Relaxed surfaces of La2IrSi (Amm2)

Miller indices refer to the conventional cell with roughly a = 4.3 Å, b = 4.4 Å, c = 10.7 Å. A slab's termination, or an adsorbate's site, needn't be the most stable one. Unless it was free, the lattice is the bulk crystal's, which may come from another functional.

A (001) slab (3 Ir, 6 La and 3 Si atoms), relaxed in r2SCAN with the first 4 atoms held:
12
Lattice="4.2946 0 0 0 4.4769 0 0 0 29.1744" pbc="T T F"
La 0 2.238 13.081
Si 2.147 0 14.011
Ir 0 0 15.266
La 2.147 2.238 16.094
La 0 0 7.915
Si 2.147 2.238 8.727
Ir 0 2.238 9.953
La 2.147 0 10.845
La 0 0 18.382
Si 2.147 2.238 19.309
Ir 0 2.238 20.46
La 2.147 0 21.389
